Relaxed structures from a DFT study of interstitial S at the 90° Shockley partial in Si (Fd-3m)

They can include metastable forms and reference structures, such as a clean host or a free molecule. Learned potentials proposed many of the starting structures, and made any amorphous part.

The defect in the dipole's cell (SSi576), relaxed in r2SCAN:
577
Lattice="18.8602 -18.9094 0.0129 21.0645 18.9094 -0.0214 0 0 15.3992" pbc="T T T"
Si 19.643 -16.149 0.03
Si 21.831 -15.35 0.026
Si 15.073 -12.989 0.027
Si 21.737 -12.994 0.018
Si 17.295 -12.198 0.025
Si 23.92 -12.17 0.013
Si 10.552 -9.869 0.031
Si 17.263 -9.833 0.018
Si 23.889 -9.832 0.006
Si 12.785 -9.049 0.007
Si 19.488 -9.05 0.013
Si 19.518 -6.689 0.011
Si 28.306 -5.984 0.006
Si 8.258 -5.883 0.018
Si 15.069 -5.893 0.008
Si 21.745 -5.902 0.004
Si 28.307 -3.656 -0.001
Si 8.184 -3.51 0.005
Si 15.166 -3.527 0.004
Si 21.849 -3.543 0.002
Si 3.679 -2.758 0.025
Si 17.44 -2.754 0.002
Si 17.738 -0.405 0.01
Si 1.086 0.398 0.042
Si 20.261 2.748 0.002
Si 34.007 2.726 0.045
Si 7.341 2.789 0.006
Si 13.746 2.895 0.015
Si 22.512 3.542 0.002
Si 15.955 3.606 0.004
Si 36.224 3.556 0.022
Si 29.368 5.824 0.026
Si 16.017 5.941 0.005
Si 22.619 5.901 0.002
Si 31.617 6.636 0.024
Si 18.227 6.711 0
Si 24.865 6.675 0.008
Si 24.894 9.043 0.005
Si 18.248 9.057 0.001
Si 13.845 9.818 0.013
Si 20.456 9.848 -0.003
Si 27.129 9.826 0.02
Si 13.818 12.149 0.038
Si 20.421 12.203 -0.005
Si 27.103 12.203 0.007
Si 22.63 12.994 -0.002
Si 22.536 15.353 -0.003
Si 18.093 16.122 -0.01
Si 30.501 -2.957 0.088
Si 3.35 -0.399 0.09
Si 7.632 0.427 0.079
Si 29.339 3.426 0.051
Si 13.349 0.614 0.262
Si 30.937 -0.706 0.436
Si 33.145 -0.823 1.235
Si 11.137 0.617 1.256
Si 11.718 -3.423 1.809
Si 33.727 -2.981 1.833
Si 10.58 2.868 1.761
Si 18.429 -12.98 1.947
Si 25.023 -12.963 1.924
Si 20.635 -12.194 1.941
Si 13.896 -9.854 1.939
Si 20.599 -9.838 1.935
Si 27.181 -9.828 1.902
Si 16.136 -9.054 1.945
Si 29.399 -9.109 1.918
Si 22.806 -9.043 1.933
Si 29.385 -6.794 1.92
Si 16.167 -6.68 1.943
Si 22.831 -6.693 1.929
Si 9.435 -6.637 1.937
Si 18.414 -5.903 1.937
Si 25.045 -5.916 1.918
Si 11.686 -5.822 1.875
Si 25.131 -3.563 1.919
Si 18.517 -3.54 1.937
Si 20.768 -2.75 1.924
Si 27.347 -2.801 1.939
Si 14.055 -2.699 1.909
Si 21.047 -0.399 1.907
Si 27.603 -0.444 1.858
Si 23.321 0.388 1.855
Si 37.711 0.418 1.917
Si 23.625 2.737 1.914
Si 4.076 2.76 1.942
Si 16.968 2.756 1.933
Si 19.194 3.547 1.929
Si 25.921 3.483 1.913
Si 6.227 3.605 1.909
Si 12.714 3.731 1.919
Si 32.738 5.787 1.948
Si 19.299 5.902 1.925
Si 25.993 5.861 1.921
Si 12.736 6.038 1.927
Si 14.95 6.741 1.929
Si 21.523 6.697 1.925
Si 8.341 6.761 1.861
Si 28.269 9.025 1.943
Si 14.952 9.069 1.937
Si 21.555 9.057 1.925
Si 23.781 9.845 1.927
Si 17.151 9.852 1.926
Si 17.112 12.196 1.922
Si 23.754 12.211 1.926
Si 19.307 12.987 1.921
Si 25.978 13.008 1.931
Si 19.211 15.338 1.915
Si 21.395 16.146 1.919
Si 21.081 18.506 1.935
Si 16.327 -16.127 1.961
Si 18.531 -15.338 1.955
Si 13.906 -12.243 1.953
Si 9.432 -9.042 1.953
Si 31.574 -6.023 1.999
Si 31.53 -3.702 2.042
Si 4.832 -3.535 1.955
Si 7.056 -2.706 1.962
Si 14.529 -0.372 2.008
Si 4.478 0.413 2.011
Si 16.746 0.402 1.957
Si 30.4 2.619 2.025
Si 32.756 3.361 1.991
Si 28.256 6.623 1.964
Si 6.792 -0.339 2.114
Si 29.809 0.306 2.266
S 32.67 -0.011 3.121
Si 11.234 -0.341 3.464
Si 9.471 3.683 3.696
Si 26.089 -9.071 3.835
Si 26.091 -6.744 3.843
Si 12.792 -6.628 3.83
Si 28.306 -6.041 3.843
Si 28.332 -3.734 3.849
Si 34.793 -3.556 3.848
Si 21.847 -3.546 3.846
Si 24.072 -2.76 3.84
Si 10.657 -2.647 3.757
Si 24.298 -0.406 3.815
Si 36.657 -0.423 3.822
Si 26.52 0.356 3.763
Si 20.274 2.748 3.849
Si 13.687 2.783 3.825
Si 22.526 3.539 3.838
Si 22.631 5.903 3.843
Si 9.452 6.008 3.763
Si 18.209 6.689 3.848
Si 24.879 6.681 3.841
Si 11.645 6.774 3.848
Si 18.236 9.04 3.845
Si 24.911 9.058 3.845
Si 20.445 9.839 3.849
Si 20.411 12.196 3.848
Si 16.006 12.994 3.846
Si 22.618 12.987 3.848
Si 22.515 15.344 3.846
Si 18.11 16.135 3.843
Si 19.649 -16.141 3.883
Si 21.835 -15.34 3.878
Si 21.737 -12.989 3.868
Si 15.101 -12.948 3.875
Si 17.318 -12.176 3.873
Si 23.929 -12.194 3.859
Si 10.55 -9.872 3.874
Si 23.89 -9.851 3.855
Si 17.278 -9.821 3.866
Si 12.777 -9.027 3.856
Si 19.5 -9.044 3.861
Si 19.525 -6.688 3.857
Si 15.054 -5.867 3.867
Si 21.748 -5.899 3.852
Si 8.321 -5.803 3.87
Si 15.126 -3.49 3.87
Si 8.309 -3.388 3.859
Si 3.652 -2.765 3.87
Si 17.419 -2.741 3.863
Si 3.332 -0.405 3.88
Si 17.722 -0.392 3.917
Si 1.099 0.408 3.862
Si 13.431 0.426 3.9
Si 19.993 0.397 3.864
Si 26.994 2.686 3.871
Si 34.072 2.831 3.929
Si 7.297 2.893 3.86
Si 15.903 3.555 3.853
Si 36.279 3.616 3.871
Si 29.366 5.808 3.916
Si 15.994 5.907 3.852
Si 31.616 6.632 3.872
Si 11.64 9.094 3.851
Si 13.856 9.826 3.867
Si 27.151 9.859 3.857
Si 13.836 12.152 3.892
Si 27.146 12.251 3.85
Si 30.464 -2.862 3.997
Si 29.337 3.403 3.973
Si 34.493 0.524 4.12
Si 7.705 0.603 4.128
Si 29.916 -0.611 4.515
Si 9.909 0.607 5.126
Si 27.705 -0.617 5.515
Si 10.448 2.851 5.628
Si 11.708 -3.432 5.742
Si 8.36 6.751 5.712
Si 16.323 -16.132 5.82
Si 18.528 -15.345 5.815
Si 18.424 -12.985 5.803
Si 25.027 -12.942 5.797
Si 13.949 -12.188 5.802
Si 20.631 -12.201 5.796
Si 13.919 -9.816 5.783
Si 20.592 -9.845 5.789
Si 27.198 -9.825 5.755
Si 22.798 -9.057 5.779
Si 29.404 -9.058 5.786
Si 9.43 -9.045 5.797
Si 16.155 -9.037 5.789
Si 16.181 -6.672 5.782
Si 22.817 -6.711 5.778
Si 29.403 -6.733 5.79
Si 9.433 -6.644 5.791
Si 31.608 -5.978 5.828
Si 18.425 -5.9 5.781
Si 25.026 -5.943 5.768
Si 11.68 -5.829 5.768
Si 4.816 -3.552 5.785
Si 25.087 -3.609 5.768
Si 18.529 -3.543 5.777
Si 27.296 -2.897 5.753
Si 7.026 -2.708 5.776
Si 14.016 -2.693 5.818
Si 20.778 -2.75 5.773
Si 33.716 -2.744 5.782
Si 21.06 -0.401 5.781
Si 4.32 0.409 5.83
Si 16.588 0.408 5.841
Si 23.296 0.403 5.757
Si 37.728 0.414 5.755
Si 16.956 2.75 5.779
Si 4.083 2.774 5.791
Si 23.602 2.752 5.773
Si 19.191 3.54 5.77
Si 25.878 3.523 5.771
Si 32.87 3.548 5.85
Si 6.239 3.631 5.804
Si 12.661 3.584 5.752
Si 12.705 5.928 5.757
Si 19.297 5.899 5.771
Si 25.976 5.89 5.775
Si 32.787 5.911 5.81
Si 14.917 6.697 5.776
Si 21.525 6.688 5.769
Si 28.233 6.66 5.806
Si 14.936 9.038 5.787
Si 21.556 9.049 5.77
Si 28.26 9.047 5.788
Si 17.141 9.828 5.765
Si 23.781 9.833 5.771
Si 17.111 12.174 5.756
Si 23.75 12.199 5.769
Si 19.303 12.987 5.772
Si 25.971 12.993 5.773
Si 19.213 15.343 5.776
Si 21.401 16.149 5.774
Si 21.122 18.517 5.776
Si 31.589 -3.648 5.874
Si 6.527 -0.373 5.888
Si 14.266 -0.333 5.945
Si 30.652 2.682 5.893
Si 33.506 -0.378 5.977
Si 31.256 0.376 6.179
Si 9.813 -0.373 7.311
Si 26.755 0.332 7.512
Si 10.407 -2.68 7.6
Si 24.44 -0.409 7.625
Si 9.467 3.675 7.587
Si 9.444 5.998 7.638
Si 19.655 -16.144 7.738
Si 21.84 -15.344 7.731
Si 15.079 -12.982 7.732
Si 21.745 -12.987 7.72
Si 17.3 -12.192 7.729
Si 23.929 -12.159 7.714
Si 10.547 -9.849 7.731
Si 17.265 -9.828 7.72
Si 23.902 -9.818 7.707
Si 12.785 -9.043 7.709
Si 19.491 -9.047 7.714
Si 26.109 -9.037 7.68
Si 12.813 -6.66 7.682
Si 19.519 -6.687 7.711
Si 26.127 -6.698 7.691
Si 8.258 -5.882 7.715
Si 15.069 -5.89 7.709
Si 21.746 -5.899 7.703
Si 28.34 -5.932 7.71
Si 28.382 -3.587 7.714
Si 34.808 -3.626 7.671
Si 8.184 -3.509 7.703
Si 15.165 -3.526 7.704
Si 21.848 -3.541 7.701
Si 3.679 -2.758 7.726
Si 17.438 -2.753 7.701
Si 24.082 -2.752 7.688
Si 17.737 -0.404 7.708
Si 36.745 -0.405 7.712
Si 19.976 0.398 7.686
Si 20.261 2.747 7.698
Si 27.026 2.692 7.659
Si 7.342 2.791 7.705
Si 13.746 2.894 7.713
Si 29.336 3.439 7.739
Si 22.512 3.543 7.698
Si 15.955 3.605 7.701
Si 36.238 3.564 7.735
Si 29.362 5.836 7.723
Si 16.017 5.94 7.7
Si 22.62 5.901 7.699
Si 11.648 6.74 7.676
Si 18.227 6.714 7.694
Si 24.865 6.675 7.703
Si 31.605 6.664 7.723
Si 24.894 9.043 7.702
Si 11.645 9.062 7.681
Si 18.246 9.062 7.693
Si 13.85 9.827 7.712
Si 20.456 9.848 7.695
Si 27.129 9.827 7.714
Si 13.827 12.16 7.739
Si 20.421 12.203 7.696
Si 27.102 12.204 7.703
Si 16.02 12.947 7.681
Si 22.63 12.994 7.696
Si 22.535 15.353 7.698
Si 18.106 16.137 7.702
Si 30.595 -2.849 7.837
Si 3.361 -0.397 7.795
Si 1.103 0.403 7.756
Si 7.63 0.428 7.776
Si 34.55 0.4 7.839
Si 34.028 2.728 7.778
Si 13.349 0.613 7.961
Si 31.126 -0.606 8.359
Si 11.136 0.616 8.955
Si 11.718 -3.421 9.509
Si 33.295 -0.617 9.471
Si 10.581 2.867 9.459
Si 18.428 -12.984 9.65
Si 25.027 -12.96 9.624
Si 20.635 -12.195 9.643
Si 13.893 -9.856 9.64
Si 20.599 -9.839 9.635
Si 27.187 -9.823 9.601
Si 16.133 -9.057 9.646
Si 29.405 -9.102 9.616
Si 22.806 -9.041 9.632
Si 29.397 -6.784 9.618
Si 16.165 -6.682 9.644
Si 22.832 -6.692 9.627
Si 9.433 -6.63 9.638
Si 18.411 -5.904 9.636
Si 25.046 -5.91 9.616
Si 11.685 -5.819 9.575
Si 25.132 -3.558 9.614
Si 18.513 -3.541 9.636
Si 33.744 -2.904 9.623
Si 27.348 -2.786 9.637
Si 14.055 -2.698 9.609
Si 20.762 -2.75 9.622
Si 21.041 -0.398 9.606
Si 27.58 -0.426 9.554
Si 23.312 0.391 9.553
Si 37.739 0.407 9.65
Si 23.62 2.739 9.612
Si 4.082 2.76 9.644
Si 16.968 2.757 9.631
Si 19.196 3.545 9.625
Si 25.915 3.489 9.608
Si 6.232 3.607 9.61
Si 12.714 3.729 9.617
Si 32.718 5.816 9.643
Si 19.3 5.899 9.618
Si 25.988 5.867 9.619
Si 12.737 6.035 9.624
Si 14.952 6.737 9.625
Si 21.524 6.696 9.623
Si 8.344 6.765 9.56
Si 28.265 9.033 9.641
Si 14.956 9.063 9.631
Si 21.557 9.056 9.623
Si 17.154 9.847 9.62
Si 23.782 9.844 9.625
Si 17.117 12.19 9.618
Si 23.756 12.209 9.624
Si 19.31 12.987 9.623
Si 25.979 13.007 9.63
Si 19.212 15.337 9.623
Si 21.398 16.142 9.624
Si 16.335 -16.143 9.667
Si 18.533 -15.34 9.661
Si 13.898 -12.248 9.653
Si 9.428 -9.032 9.655
Si 31.59 -6.024 9.702
Si 4.833 -3.536 9.654
Si 7.057 -2.707 9.662
Si 14.529 -0.371 9.707
Si 4.487 0.414 9.714
Si 16.747 0.403 9.656
Si 30.376 2.654 9.727
Si 32.727 3.404 9.668
Si 28.248 6.634 9.66
Si 21.102 18.502 9.651
Si 31.571 -3.702 9.76
Si 6.797 -0.34 9.814
Si 29.769 0.35 9.974
Si 11.234 -0.341 11.164
Si 34.25 0.336 11.418
Si 9.472 3.68 11.395
Si 26.087 -9.075 11.532
Si 26.086 -6.748 11.539
Si 12.791 -6.627 11.53
Si 28.301 -6.05 11.537
Si 21.74 -5.906 11.549
Si 28.319 -3.744 11.538
Si 21.837 -3.55 11.542
Si 24.06 -2.76 11.532
Si 10.657 -2.646 11.457
Si 24.284 -0.406 11.514
Si 36.566 -0.418 11.501
Si 26.502 0.366 11.461
Si 20.273 2.75 11.549
Si 13.687 2.782 11.524
Si 22.525 3.54 11.539
Si 22.63 5.903 11.544
Si 9.452 6.003 11.461
Si 18.212 6.68 11.543
Si 24.878 6.682 11.543
Si 11.644 6.767 11.545
Si 18.242 9.027 11.536
Si 11.638 9.085 11.548
Si 24.911 9.058 11.546
Si 20.447 9.835 11.548
Si 20.415 12.191 11.547
Si 22.622 12.982 11.548
Si 22.521 15.339 11.547
Si 18.101 16.142 11.544
Si 19.653 -16.146 11.585
Si 21.837 -15.342 11.58
Si 15.065 -13.01 11.572
Si 21.736 -12.992 11.568
Si 17.289 -12.212 11.571
Si 23.928 -12.196 11.558
Si 10.546 -9.863 11.575
Si 23.888 -9.854 11.553
Si 17.261 -9.847 11.564
Si 19.486 -9.06 11.559
Si 12.775 -9.026 11.556
Si 19.517 -6.7 11.555
Si 15.053 -5.866 11.567
Si 8.321 -5.802 11.572
Si 34.809 -3.62 11.571
Si 15.125 -3.49 11.57
Si 8.309 -3.388 11.561
Si 3.656 -2.768 11.571
Si 17.418 -2.74 11.564
Si 3.342 -0.407 11.585
Si 17.721 -0.391 11.617
Si 1.113 0.405 11.571
Si 13.431 0.426 11.599
Si 19.992 0.398 11.565
Si 26.98 2.696 11.571
Si 33.984 2.704 11.557
Si 7.299 2.89 11.56
Si 36.21 3.532 11.556
Si 15.903 3.553 11.552
Si 29.353 5.829 11.616
Si 15.995 5.904 11.551
Si 31.604 6.644 11.572
Si 13.857 9.804 11.564
Si 27.15 9.86 11.559
Si 13.841 12.123 11.588
Si 27.146 12.252 11.551
Si 16.017 12.946 11.553
Si 30.454 -2.883 11.684
Si 29.314 3.432 11.671
Si 7.707 0.601 11.83
Si 29.878 -0.63 12.139
Si 9.91 0.606 12.828
Si 27.688 -0.629 13.198
Si 10.448 2.85 13.329
Si 11.708 -3.432 13.442
Si 27.274 -2.912 13.437
Si 33.4 -0.426 13.413
Si 37.689 0.39 13.429
Si 8.357 6.742 13.41
Si 17.13 12.128 13.447
Si 16.299 -16.157 13.506
Si 18.507 -15.357 13.505
Si 18.413 -12.998 13.498
Si 25.024 -12.948 13.496
Si 13.939 -12.204 13.495
Si 20.622 -12.209 13.493
Si 20.584 -9.854 13.487
Si 13.914 -9.828 13.479
Si 27.191 -9.836 13.452
Si 22.791 -9.064 13.477
Si 29.397 -9.077 13.482
Si 9.43 -9.047 13.503
Si 16.149 -9.046 13.487
Si 29.388 -6.757 13.484
Si 16.179 -6.678 13.48
Si 22.808 -6.718 13.475
Si 9.433 -6.645 13.494
Si 25.017 -5.951 13.463
Si 31.596 -6.022 13.515
Si 18.423 -5.904 13.48
Si 11.679 -5.829 13.469
Si 4.819 -3.554 13.487
Si 25.067 -3.615 13.458
Si 18.529 -3.545 13.476
Si 20.778 -2.751 13.472
Si 33.687 -2.8 13.468
Si 7.027 -2.709 13.477
Si 14.016 -2.693 13.518
Si 21.059 -0.401 13.483
Si 4.325 0.407 13.533
Si 16.588 0.409 13.542
Si 23.296 0.403 13.462
Si 4.083 2.771 13.491
Si 16.956 2.751 13.48
Si 23.6 2.752 13.475
Si 19.191 3.54 13.472
Si 25.875 3.524 13.479
Si 32.849 3.512 13.508
Si 6.239 3.627 13.504
Si 12.661 3.581 13.452
Si 12.704 5.925 13.457
Si 19.297 5.899 13.472
Si 25.975 5.891 13.48
Si 32.781 5.885 13.491
Si 14.917 6.69 13.477
Si 21.525 6.687 13.471
Si 28.231 6.664 13.515
Si 14.937 9.028 13.488
Si 21.556 9.047 13.472
Si 28.259 9.049 13.492
Si 17.15 9.794 13.46
Si 23.782 9.832 13.473
Si 23.751 12.197 13.471
Si 19.305 12.983 13.468
Si 25.972 12.992 13.475
Si 19.214 15.342 13.468
Si 21.402 16.144 13.471
Si 21.099 18.508 13.46
Si 31.563 -3.704 13.552
Si 6.531 -0.375 13.591
Si 14.265 -0.332 13.645
Si 30.62 2.686 13.574
Si 31.185 0.367 13.755
Si 9.815 -0.373 15.013
Si 26.771 0.323 15.217
Si 34.819 -3.7 15.325
Si 10.407 -2.681 15.3
Si 24.448 -0.413 15.325
Si 34.512 0.414 15.266
Si 9.466 3.673 15.288
Si 9.441 5.995 15.339
Si 26.093 -9.061 15.378
Si 12.813 -6.664 15.38
Si 26.099 -6.729 15.389
Si 24.083 -2.756 15.389
Si 36.703 -0.422 15.383
Si 19.977 0.399 15.389
Si 27.029 2.685 15.362
Si 11.646 6.734 15.377
Si 11.64 9.055 15.381
Si 16.027 12.891 15.356
